Relaxed crystal structures

ScTiO (P4/nmm), relaxed in PBEsol:
{"group": "P4/nmm", "origin": 2, "cell": {"a": 3.127, "c": 7.946}, "sites": [["Sc", "2c", 0.25, 0.25, 0.1448], ["Ti", "2c", 0.25, 0.25, 0.5981], ["O", "2c", 0.25, 0.25, 0.8698]]}

Sc3O2N (Immm), relaxed in r2SCAN:
{"group": "Immm", "cell": {"a": 3.151, "b": 4.453, "c": 9.493}, "sites": [["Sc", "2a", 0, 0, 0], ["Sc", "4i", 0, 0, 0.3407], ["N", "2d", 0.5, 0, 0.5], ["O", "4j", 0.5, 0, 0.1677]]}
